Relaxed structures: Fm-3m Ag(110) on C2/m MgMoO4(110)

8 cells of Ag(110) on 2 of MgMoO4(110), with [1-1-1] along [001]; the film is strained by +2.8% and −2.8% in the plane and −0.5% along its normal. The learned potential PET-MAD placed the film on the substrate, for up to three pairs of terminations. DFT then relaxed up to 6 Å on each side of the interface, with the rest of the substrate held and the rest of the film rigid, and the same atoms of each slab alone.

The interface (Ag64Mg24Mo24O96), relaxed in r2SCAN+rVV10:
208
Lattice="1.5586 6.8432 0 -13.7734 0 0 0 0 44.8" pbc="T T F"
O -8.261 4.83 7.123
O -1.375 4.83 7.123
O -8.611 0.81 7.354
O -1.724 0.81 7.354
O -6.587 2.544 7.378
O 0.299 2.544 7.378
O -11.443 0.213 7.615
O -4.556 0.213 7.615
Mg -8.633 2.883 7.583
Mg -1.746 2.883 7.583
O -10.639 3.111 7.553
O -3.753 3.111 7.553
O -12.357 5.367 7.558
O -5.47 5.367 7.558
Mg -13.455 0.488 7.75
Mg -6.568 0.488 7.75
Mo -8.282 6.407 7.904
Mo -1.395 6.407 7.904
Mo -12.217 3.679 8.055
Mo -5.33 3.679 8.055
O -8.772 3.067 9.553
O -1.885 3.067 9.553
O -7.988 6.157 9.612
O -1.101 6.157 9.612
O -13.155 0.652 9.708
O -6.268 0.652 9.708
O -12.422 3.63 9.788
O -5.536 3.63 9.788
Mo -9.012 2.995 11.271
Mo -2.126 2.995 11.271
Mo -12.897 0.252 11.379
Mo -6.01 0.252 11.379
Mg -7.749 6.198 11.647
Mg -0.863 6.198 11.647
O -9.775 6.378 11.623
O -2.888 6.378 11.623
O -10.59 3.532 11.734
O -3.703 3.532 11.734
O -5.69 5.842 11.739
O 1.197 5.842 11.739
O -8.863 1.319 11.755
O -1.976 1.319 11.755
Mg -12.572 3.787 11.821
Mg -5.685 3.787 11.821
O -7.788 4.106 12.075
O -0.901 4.106 12.075
O -12.881 1.812 12.277
O -5.995 1.812 12.277
O -7.569 6.262 13.752
O -0.682 6.262 13.752
O -12.662 3.969 13.953
O -5.776 3.969 13.953
Mg -7.879 4.287 14.208
Mg -0.992 4.287 14.208
O -7.87 2.239 14.317
O -0.983 2.239 14.317
O -10.666 1.673 14.44
O -3.779 1.673 14.44
Mg -12.694 1.882 14.361
Mg -5.808 1.882 14.361
O -9.87 4.514 14.414
O -2.984 4.514 14.414
O -11.593 6.76 14.351
O -4.707 6.76 14.351
Mo -9.094 0.965 14.683
Mo -2.208 0.965 14.683
Mo -11.466 5.067 14.823
Mo -4.579 5.067 14.823
O -7.916 4.522 16.209
O -1.029 4.522 16.209
O -8.836 0.556 16.355
O -1.949 0.556 16.355
O -12.446 2.078 16.377
O -5.559 2.078 16.377
O -11.808 4.955 16.523
O -4.921 4.955 16.523
Mo -8.258 4.41 17.909
Mo -1.371 4.41 17.909
Mo -12.188 1.669 18.049
Mo -5.301 1.669 18.049
O -10.616 0.961 18.292
O -3.729 0.961 18.292
O -9.853 4.963 18.317
O -2.967 4.963 18.317
O -13.412 0.395 18.414
O -6.526 0.395 18.414
Mg -8.588 0.752 18.371
Mg -1.701 0.752 18.371
O -8.13 2.718 18.38
O -1.243 2.718 18.38
Mg -11.845 5.19 18.524
Mg -4.958 5.19 18.524
O -7.061 5.509 18.778
O -0.174 5.509 18.778
O -12.154 3.215 18.98
O -5.268 3.215 18.98
O -8.401 0.822 20.455
O -1.514 0.822 20.455
O -11.936 5.372 20.656
O -5.049 5.372 20.656
Mg -7.154 5.69 20.933
Mg -0.256 5.684 20.915
O -12.444 1.305 21.035
O -5.542 1.312 20.987
O -7.144 3.639 21.009
O -0.265 3.628 21.005
O -9.143 5.94 20.986
O -2.244 5.931 21.046
O -3.057 3.097 21.088
Mg -11.977 3.271 21.065
Mg -5.083 3.274 21.064
O -9.942 3.082 21.171
Mo -8.368 2.371 21.372
Mo -1.502 2.376 21.363
Mo -10.71 6.464 21.493
Mo -3.83 6.477 21.474
O -0.325 5.848 22.924
O -8.077 1.955 23.033
O -1.292 1.987 23.049
O -7.352 5.846 22.958
O -4.816 3.325 23.103
O -11.822 3.394 23.095
O -10.914 6.352 23.219
O -4.125 6.387 23.182
Mo -0.593 5.789 24.64
Mo -7.504 5.789 24.692
Mo -11.488 3.101 24.779
Mo -4.574 3.079 24.812
Mg -7.873 2.139 25.017
Mg -0.967 2.157 25.026
O -9.887 2.443 24.995
O -2.179 6.37 25.074
O -2.971 2.445 25.192
O -7.351 4.093 25.194
O -0.446 4.102 25.153
Mg -11.071 6.598 25.212
Mg -4.181 6.613 25.158
O -7.807 0.084 25.332
O -12.677 1.815 25.327
O -5.797 1.827 25.326
O -9.069 6.358 25.283
O -0.925 0.097 25.369
O -11.502 4.661 25.635
O -4.604 4.669 25.601
Ag -1.636 0.166 27.847
Ag -2.77 2.712 27.825
Ag -7.763 3.584 27.83
Ag -12.729 4.424 27.823
Ag -8.92 6.143 27.832
Ag -6.625 1.022 27.867
Ag -11.613 1.838 27.866
Ag -3.924 5.287 27.88
Ag -4.138 0.575 29.138
Ag -9.107 1.449 29.128
Ag -1.429 4.862 29.147
Ag -0.308 2.3 29.157
Ag -5.269 3.148 29.19
Ag -10.247 3.995 29.164
Ag -6.427 5.718 29.177
Ag -11.387 6.562 29.178
Ag -2.796 2.723 30.645
Ag -12.732 4.431 30.644
Ag -8.896 6.145 30.647
Ag -1.654 0.156 30.659
Ag -6.626 1.008 30.675
Ag -11.596 1.87 30.669
Ag -7.763 3.58 30.655
Ag -3.921 5.288 30.669
Ag -4.133 0.585 32.066
Ag -9.113 1.442 32.059
Ag -0.308 2.295 32.064
Ag -5.276 3.149 32.074
Ag -10.247 4.011 32.067
Ag -1.44 4.857 32.064
Ag -6.416 5.715 32.075
Ag -11.387 6.572 32.07
Ag -1.655 0.157 33.505
Ag -6.625 1.012 33.505
Ag -11.595 1.867 33.505
Ag -2.792 2.723 33.505
Ag -7.762 3.578 33.505
Ag -12.732 4.434 33.505
Ag -3.929 5.289 33.505
Ag -8.899 6.144 33.505
Ag -4.141 0.584 34.916
Ag -9.112 1.439 34.916
Ag -0.308 2.295 34.916
Ag -5.279 3.15 34.916
Ag -10.249 4.005 34.916
Ag -1.446 4.861 34.916
Ag -6.416 5.716 34.916
Ag -11.386 6.572 34.916
Ag -1.658 0.152 36.417
Ag -6.628 1.008 36.417
Ag -11.598 1.863 36.417
Ag -2.795 2.718 36.417
Ag -7.765 3.574 36.417
Ag -12.735 4.429 36.417
Ag -3.932 5.285 36.417
Ag -8.902 6.14 36.417
Ag -4.145 0.58 37.719
Ag -9.115 1.435 37.719
Ag -0.312 2.291 37.719
Ag -5.282 3.146 37.719
Ag -10.252 4.002 37.719
Ag -1.449 4.857 37.719
Ag -6.42 5.712 37.719
Ag -11.39 6.568 37.719

The strained slab of Fm-3m Ag(110) alone (Ag64), relaxed in r2SCAN+rVV10:
64
Lattice="1.5586 6.8432 0 -13.7734 0 0 0 0 23.04" pbc="T T F"
Ag -1.654 0.158 6.557
Ag -6.626 1.013 6.556
Ag -11.598 1.867 6.556
Ag -2.791 2.724 6.556
Ag -7.761 3.58 6.556
Ag -12.735 4.433 6.556
Ag -3.93 5.29 6.556
Ag -8.898 6.146 6.556
Ag -4.14 0.586 7.869
Ag -9.111 1.442 7.87
Ag -0.307 2.296 7.874
Ag -5.277 3.151 7.87
Ag -10.248 4.007 7.866
Ag -1.445 4.863 7.871
Ag -6.414 5.718 7.872
Ag -11.384 6.572 7.87
Ag -1.656 0.159 9.389
Ag -6.624 1.015 9.388
Ag -11.594 1.871 9.388
Ag -2.793 2.725 9.389
Ag -7.763 3.58 9.388
Ag -12.732 4.437 9.388
Ag -3.929 5.292 9.388
Ag -8.9 6.147 9.388
Ag -4.14 0.587 10.791
Ag -9.11 1.443 10.791
Ag -0.306 2.299 10.792
Ag -5.277 3.154 10.791
Ag -10.247 4.01 10.791
Ag -1.444 4.864 10.791
Ag -6.414 5.72 10.791
Ag -11.384 6.576 10.791
Ag -1.654 0.16 12.24
Ag -6.624 1.015 12.24
Ag -11.594 1.87 12.24
Ag -2.791 2.726 12.24
Ag -7.761 3.581 12.24
Ag -12.732 4.437 12.24
Ag -3.928 5.292 12.24
Ag -8.899 6.147 12.24
Ag -4.141 0.587 13.651
Ag -9.111 1.442 13.651
Ag -0.308 2.298 13.651
Ag -5.278 3.153 13.651
Ag -10.248 4.009 13.651
Ag -1.445 4.864 13.651
Ag -6.415 5.719 13.651
Ag -11.385 6.575 13.651
Ag -1.657 0.155 15.153
Ag -6.627 1.011 15.153
Ag -11.598 1.866 15.153
Ag -2.794 2.722 15.153
Ag -7.765 3.577 15.153
Ag -12.735 4.432 15.153
Ag -3.932 5.288 15.153
Ag -8.902 6.143 15.153
Ag -4.145 0.583 16.454
Ag -9.115 1.439 16.454
Ag -0.312 2.294 16.454
Ag -5.282 3.149 16.454
Ag -10.252 4.005 16.454
Ag -1.449 4.86 16.454
Ag -6.419 5.716 16.454
Ag -11.389 6.571 16.454
